Relaxed structures from a DFT study of an O vacancy near the interface of orthorhombic Hf0.5Zr0.5O2(100) on amorphous SiO2

They can include metastable forms and reference structures, such as a clean host or a free molecule. Learned potentials proposed many of the starting structures, and made any amorphous part.

A periodic cell (Hf50O347Si74Zr50, charge +1, net moment 1 μB), relaxed in HSE06:
521
Lattice="11.3553 11.343 0 -11.2586 11.343 0 0 0 25.8547" pbc="T T T"
O 2.848 5.921 0.044
O -1.584 7.96 0.025
O -1.604 19.349 0.034
O -0.11 10.215 0.073
O -0.056 21.593 0.051
O 0.416 6.798 0.221
O -6.341 7.65 0.239
O 4.631 7.804 0.218
O -4.024 8.851 0.246
O -4.509 12.419 0.178
O 6.809 12.406 0.197
O 2.92 17.355 0.163
O 7.126 8.785 0.304
O 2.463 10.756 0.274
O -1.93 13.223 0.286
O 9.365 13.248 0.284
O 0.377 18.15 0.317
O -8.858 10.919 0.382
O -6.327 15.545 0.413
O 4.915 15.463 0.432
Zr -2.199 4.132 0.969
Hf 1.096 4.967 0.956
Zr -8.845 13.161 0.963
Zr 2.464 13.219 0.984
Zr -2.141 15.473 0.953
Hf 1.13 16.344 0.952
Hf -7.745 9.296 1.056
Zr 4.597 5.922 1.244
Zr 0.02 8.546 1.232
Zr 0.025 19.947 1.218
Zr -4.472 10.7 1.28
Zr 6.866 10.703 1.304
Zr 4.692 17.191 1.296
Hf -3.081 7.395 1.392
Hf 3.653 9.542 1.407
Hf 10.521 11.952 1.428
Hf 5.96 14.129 1.379
Hf -5.344 14.156 1.358
Hf -3.048 18.746 1.418
Hf -0.794 11.935 1.456
O 8.805 10.734 1.722
O 1.961 8.446 1.767
O -2.512 10.755 1.762
O 4.292 12.925 1.81
O -7.009 12.993 1.785
O -0.345 15.065 1.846
O -0.4 3.722 1.861
O -4.716 6.194 1.864
O -4.732 17.61 1.854
O 1.903 19.815 1.891
O -5.983 10.106 2.407
O -3.569 14.683 2.426
O 7.741 14.683 2.442
O 2.071 14.768 2.444
O 0.928 1.101 2.455
O 2.01 3.418 2.454
O 5.376 10.137 2.511
O 1.007 12.432 2.476
O -2.421 5.623 2.59
O 3.183 5.607 2.595
O -1.41 7.937 2.56
O -2.406 16.975 2.592
O -1.353 19.28 2.58
O -7.154 7.937 2.66
O -0.262 10.226 2.699
O -4.777 12.38 2.743
O 3.267 16.946 2.669
O -0.232 21.588 2.699
O 4.181 7.958 2.766
O 6.543 12.396 2.759
O 0.69 6.23 2.881
O 0.753 17.5 2.928
O -3.82 8.697 2.951
O 7.503 8.706 2.989
O 3.042 10.748 3.032
O -8.287 10.775 3.026
O -5.961 15.389 3.019
O 5.345 15.378 3.019
O -1.514 1.632 3.099
O -1.451 12.979 3.106
Zr 0.259 2.856 3.625
Zr 2.421 7.328 3.633
Zr -6.656 11.872 3.615
Zr 0.305 14.212 3.624
Zr 2.471 18.686 3.619
Zr -4.253 5.128 3.662
Zr -2.045 9.702 3.721
Zr 9.28 9.702 3.749
Zr 4.72 11.921 3.705
Zr -4.216 16.47 3.652
Hf 3.438 4.087 3.997
Hf -1.009 6.318 4.02
Hf -5.655 8.609 3.964
Hf 5.698 8.594 4.047
Hf -10.041 10.893 3.986
Hf 1.241 10.911 4.016
Hf -3.307 13.171 4.021
Hf 8.026 13.179 4.033
Hf 3.48 15.448 4.034
Hf -0.956 17.655 4.025
O -0.945 4.269 4.524
O -5.469 6.552 4.47
O 5.866 6.55 4.505
O 1.282 8.815 4.47
O -3.186 11.12 4.53
O 8.105 11.122 4.535
O -7.738 13.356 4.463
O 3.562 13.356 4.476
O -0.908 15.6 4.517
O 1.313 20.155 4.508
O 0.52 1.293 5.024
O -6.23 10.364 5.026
O 0.561 12.649 5.038
O 2.775 5.827 5.081
O -1.721 8.109 5.052
O 5.071 10.365 5.069
O -3.951 14.924 5.052
O 7.359 14.918 5.068
O 2.808 17.181 5.125
O -1.677 19.451 5.069
O 1.692 3.566 5.229
O -2.822 5.841 5.221
O 1.738 14.909 5.236
O -2.769 17.18 5.231
O -7.347 8.098 5.264
O 3.982 8.085 5.324
O -0.558 10.391 5.271
O -5.047 12.654 5.338
O 6.227 12.655 5.33
O -0.531 21.732 5.28
O 0.225 6.559 5.684
O -4.324 8.842 5.657
O 6.998 8.852 5.705
O -8.816 11.11 5.71
O 2.491 11.111 5.708
O -6.567 15.621 5.708
O 4.745 15.629 5.715
O 0.245 17.892 5.709
O -2.079 13.387 5.75
O 9.239 13.389 5.755
Zr -2.194 4.102 6.309
Zr 4.587 6.343 6.308
Zr 0.084 8.642 6.275
Zr -4.445 10.905 6.288
Zr 6.868 10.915 6.319
Zr -8.939 13.16 6.284
Zr 2.358 13.163 6.304
Zr -2.147 15.438 6.306
Zr 4.625 17.711 6.291
Zr 0.137 19.986 6.28
Hf -3.184 7.446 6.594
Hf -7.648 9.699 6.614
Hf 3.658 9.696 6.639
Hf -0.896 11.994 6.622
Hf 10.426 11.99 6.62
Hf -3.117 18.776 6.615
Hf 1.368 5.147 6.651
Hf -5.397 14.24 6.664
Hf 5.907 14.25 6.678
Hf 1.415 16.497 6.665
O -4.876 6.259 7.109
O 1.922 8.594 7.131
O -4.823 17.61 7.127
O 1.98 19.933 7.137
O -0.355 4.013 7.168
O -2.623 10.857 7.175
O 8.687 10.865 7.189
O -7.117 13.112 7.188
O 4.187 13.113 7.195
O -0.309 15.348 7.172
O 0.836 1.154 7.584
O -1.403 7.973 7.629
O -5.891 10.255 7.648
O 0.878 12.493 7.596
O 3.138 5.687 7.674
O 5.42 10.255 7.672
O -3.629 14.8 7.716
O 7.68 14.8 7.72
O 3.199 17.025 7.692
O -1.35 19.316 7.651
O -2.531 5.712 7.84
O -0.272 10.237 7.829
O -0.217 21.58 7.829
O 1.994 3.417 7.933
O -7.03 8.003 7.864
O 4.266 8.007 7.899
O 2.039 14.757 7.941
O -2.477 17.052 7.853
O -4.732 12.526 7.979
O 6.577 12.525 7.975
O 0.759 6.297 8.324
O -3.779 8.591 8.315
O 7.535 8.591 8.337
O 0.813 17.636 8.338
O -1.524 1.785 8.417
O -8.226 10.845 8.366
O 3.075 10.855 8.374
O -1.48 13.126 8.414
O -6.011 15.338 8.409
O 5.297 15.327 8.418
Zr 0.19 2.902 8.95
Zr -4.362 5.243 8.918
Zr 2.501 7.449 8.889
Zr -2.079 9.755 8.889
Zr 9.236 9.753 8.895
Zr -4.309 16.581 8.925
Zr 2.558 18.795 8.886
Zr -6.504 12 8.961
Zr 4.801 12.003 8.975
Zr 0.231 14.246 8.957
Hf -10.073 10.834 9.147
Hf -1.09 6.436 9.18
Hf 1.225 10.841 9.152
Hf -1.037 17.781 9.195
Hf -5.596 8.726 9.289
Hf 5.714 8.723 9.304
Hf 3.433 4.048 9.355
Hf -3.319 13.288 9.354
Hf 7.993 13.291 9.356
Hf 3.475 15.401 9.361
O -5.598 6.633 9.68
O 5.718 6.632 9.692
O 1.221 8.791 9.652
O 1.266 20.126 9.655
O -0.984 4.376 9.822
O -0.927 15.719 9.836
O -2.996 11.298 9.966
O 8.32 11.301 9.981
O -7.706 13.331 9.995
O 3.596 13.333 10.003
O 0.666 1.236 10.082
O 0.693 12.58 10.104
O 2.743 5.844 10.245
O -1.695 8.175 10.224
O -6.126 10.49 10.239
O -1.646 19.52 10.238
O 5.169 10.49 10.254
O 2.784 17.192 10.256
O -2.885 5.994 10.398
O -0.583 10.398 10.366
O -3.942 15.068 10.408
O 7.359 15.07 10.404
O -2.831 17.333 10.407
O -0.529 21.743 10.364
O -7.406 8.225 10.541
O 1.618 3.56 10.622
O 3.903 8.218 10.558
O -5.05 12.818 10.629
O 6.253 12.816 10.625
O 1.665 14.904 10.633
O -4.269 8.983 10.93
O 0.02 6.577 11.001
O 7.03 8.984 10.951
O -6.582 15.67 11.041
O 4.72 15.679 11.044
O 0.068 17.917 11.018
O -2.141 2.234 11.138
O -9.034 10.86 11.112
O 2.272 10.866 11.119
O -2.084 13.574 11.136
Zr 4.465 6.423 11.45
Zr 0.134 8.686 11.447
Zr 4.504 17.777 11.447
Zr -2.263 4.301 11.493
Zr -9.075 12.904 11.51
Zr 2.227 12.91 11.521
Zr -2.207 15.637 11.502
Zr 0.184 20.031 11.453
Zr -4.561 10.985 11.683
Zr 6.737 10.986 11.692
Hf -1.265 11.774 11.671
Hf 10.019 11.767 11.665
Hf 1.233 5.281 11.845
Hf -3.068 7.584 11.833
Hf -3.019 18.921 11.841
Hf 1.28 16.623 11.865
O -4.921 6.422 12.144
Hf -5.348 14.407 12.109
Hf 5.95 14.411 12.107
O 6.391 6.4 12.155
O 1.823 8.258 12.28
Hf -7.955 9.532 12.33
Hf 3.356 9.52 12.313
O 1.874 19.611 12.29
O -0.439 4.008 12.5
O -0.395 15.345 12.539
O 0.273 1.495 12.568
O -2.847 11.149 12.59
O 8.447 11.15 12.604
O 0.326 12.844 12.604
O 3.008 5.823 12.822
O 3.055 17.186 12.831
O -1.412 8.207 12.878
O -0.34 10.349 12.947
O -1.361 19.545 12.883
O -0.305 21.693 12.943
O -2.531 5.828 12.989
O -7.793 12.325 12.962
O 3.506 12.346 12.975
O -2.475 17.167 12.99
O -6.128 10.41 13.083
O 5.167 10.414 13.087
O -5.178 12.63 13.131
O 6.118 12.633 13.131
O -6.689 7.776 13.173
O 4.624 7.757 13.181
O -3.801 15.175 13.222
O 7.491 15.185 13.215
O 1.884 3.273 13.269
O 1.94 14.637 13.282
Si 0.27 2.873 13.388
Si 0.331 14.22 13.431
O -4.013 8.322 13.52
O 7.295 8.304 13.532
Si -5.198 7.28 13.561
Si 6.113 7.258 13.572
O -6.74 14.76 13.555
O 4.574 14.78 13.564
O 0.805 5.855 13.763
Si -6.465 11.863 13.781
Si 4.832 11.868 13.787
O 0.855 17.212 13.781
Si -0.965 9.295 14.024
Si -0.926 20.641 14.024
Si -3.508 5.184 14.137
Si -3.441 16.517 14.143
O -8.597 9.88 14.192
O 2.714 9.864 14.176
Si 2.28 6.122 14.314
Si 2.33 17.49 14.327
Si 3.158 3.503 14.378
Si 3.215 14.873 14.389
O -4.829 6.059 14.599
O -4.765 17.382 14.612
O -0.325 2.643 14.819
O 0.315 8.728 14.809
O 0.356 20.089 14.817
O -0.204 13.989 14.887
O -2.087 9.612 15.143
O 9.197 9.602 15.133
O 2.89 4.883 15.162
O 2.541 7.438 15.181
Si 1.884 8.923 15.173
O 2.953 16.254 15.172
O 2.58 18.807 15.201
Si 1.921 20.292 15.194
O -6.496 12.017 15.406
O 4.803 12.024 15.411
O -2.651 4.991 15.485
O -8.398 13.687 15.469
O 2.919 13.72 15.487
O -2.56 16.331 15.478
O -10.938 11.61 15.961
O 0.418 11.616 16.042
Si -0.279 1.744 16.158
Si -0.199 13.087 16.227
O -1.81 7.349 16.438
Si -7.161 13.169 16.366
Si 4.154 13.182 16.375
O -1.738 18.693 16.44
O -6.213 14.491 16.525
O 5.126 14.486 16.544
Si -2.085 8.939 16.633
O -1.756 12.9 16.612
O 9.534 12.914 16.593
Si -2.055 20.277 16.624
Si -1.919 5.766 16.717
O 1.805 9.517 16.694
Si -1.848 17.109 16.72
O 1.819 20.905 16.71
O -0.519 5.007 17.004
O -0.463 16.34 17.061
Si 0.568 21.834 17.149
O 0.542 2.624 17.232
Si 0.574 10.446 17.176
O 0.574 13.956 17.347
O -3.778 14.402 17.305
O 7.779 9.128 17.424
O -3.504 9.153 17.436
O -0.831 9.639 17.406
O 7.549 14.401 17.375
O -0.825 21.013 17.397
Si -5.232 14.922 17.734
Si 6.086 14.917 17.771
O -7.583 12.739 17.876
O 3.716 12.748 17.879
Si -2.581 13.5 17.86
Si 8.766 13.502 17.881
Si -0.201 3.803 18.051
O -2.673 5.565 18.117
Si -0.199 15.143 18.135
O -5.176 16.5 18.116
O -2.639 16.92 18.097
O 6.144 16.496 18.15
O -10.514 11.35 18.498
O 0.925 11.204 18.562
O -1.528 3.091 18.686
O -3.205 12.282 18.7
O 8.188 12.269 18.727
O -1.556 14.434 18.704
Si -4.228 8.91 18.896
Si 7.073 8.903 18.894
Si -3.972 5.806 19.008
O -5.71 14.108 19.043
Si -3.941 17.143 18.983
O 5.585 14.096 19.066
O 0.749 4.324 19.217
O -5.844 9.041 19.179
O 5.463 9.067 19.197
O -3.988 7.377 19.295
O 7.284 7.366 19.297
Si -7.005 13.195 19.34
Si 4.28 13.194 19.35
O 0.672 15.654 19.367
O 1.316 6.897 19.671
O 1.312 18.212 19.693
O 7.801 9.933 19.903
O -3.534 9.955 19.916
Si 0.313 10.893 20.023
O -1.24 11.205 20.04
Si -2.812 11.392 19.984
Si 8.506 11.374 20.024
O 0.633 20.697 20.017
Si 0.362 22.27 19.983
O -6.546 11.885 20.139
O 4.725 11.879 20.149
O 10.072 11.197 20.204
Si 1.157 5.412 20.3
O 0.534 9.33 20.265
O -3.861 5.057 20.427
O -8.219 8.676 20.406
O 3.091 8.72 20.446
O -7.955 14.009 20.386
O 3.325 13.999 20.399
O -3.811 16.366 20.385
Si 1.181 16.759 20.393
Si 1.576 8.181 20.627
Si -6.617 8.772 20.601
Si 4.698 8.804 20.622
Si 1.595 19.553 20.555
O 2.645 16.417 20.948
O 2.576 5.062 20.962
O -10.231 11.734 21.137
O 0.989 11.788 21.169
O 5.103 15.702 21.243
O -3.225 12.209 21.29
O 7.99 12.18 21.3
O -6.199 15.739 21.258
Si 3.555 3.892 21.445
O -6.1 7.436 21.359
O 5.204 7.459 21.37
Si 3.593 15.235 21.446
O 0.063 5.481 21.505
O -6.263 9.924 21.685
O 5.064 9.949 21.712
Si -6.565 11.497 21.713
Si 4.71 11.513 21.727
Si -4.668 15.95 21.682
Si 6.615 15.953 21.701
O 0.209 16.87 21.688
O 1.172 7.758 22.149
O 1.091 19.294 22.079
O -4.051 14.58 22.246
O 7.257 14.587 22.254
O 3.278 11.737 22.388
O -7.979 11.772 22.387
Si -4.003 12.987 22.432
Si 7.258 12.996 22.444
O -5.483 12.359 22.544
Si -9.556 11.963 22.568
Si 1.707 11.973 22.584
O 5.757 12.412 22.565
O -4.805 5.76 22.844
Si 0.418 6.441 22.761
O -4.662 17.138 22.795
Si 0.487 17.985 22.836
Si -5.833 7.013 22.9
Si 5.486 6.971 22.883
O 3.364 3.599 23.033
O 3.386 14.979 23.04
O 1.37 2.087 23.17
O 1.414 13.437 23.205
O 4.138 6.409 23.574
O 1.566 5.779 23.696
O -0.888 6.696 23.665
O -10.058 10.886 23.682
O 1.195 10.881 23.684
O 4.148 18.016 23.665
O -0.866 18.142 23.701
O -5.129 8.212 23.756
O 6.012 8.2 23.823
O 8.109 12.749 23.804
O -3.16 12.751 23.798
O 1.658 17.589 23.861
Si 2.483 2.808 24.143
Si 2.533 14.171 24.157
Si 2.765 6.618 24.426
Si 2.883 18.293 24.666
O -7.962 13.053 24.984
O 3.339 13.072 25.011
O 2.739 19.819 25.17
Si -1.093 6.434 25.268
Si -5.411 8.677 25.257
Si 5.731 8.718 25.312
Si -10.161 11.081 25.265
Si 1.124 11.056 25.274
Si -3.313 13.248 25.298
Si 7.98 13.258 25.303
Si -1.083 17.811 25.286
O 1.853 3.53 25.518
O 1.902 14.918 25.511
O -0.579 16.165 25.541
O -0.616 4.804 25.57
O -6.08 10.101 25.648
O -3.797 14.751 25.653
O 7.478 14.751 25.673
O 0.587 1.2 25.785
O -2.654 5.895 25.819
O 5.182 10.184 25.75
O 0.674 12.518 25.83
O -2.619 17.249 25.842
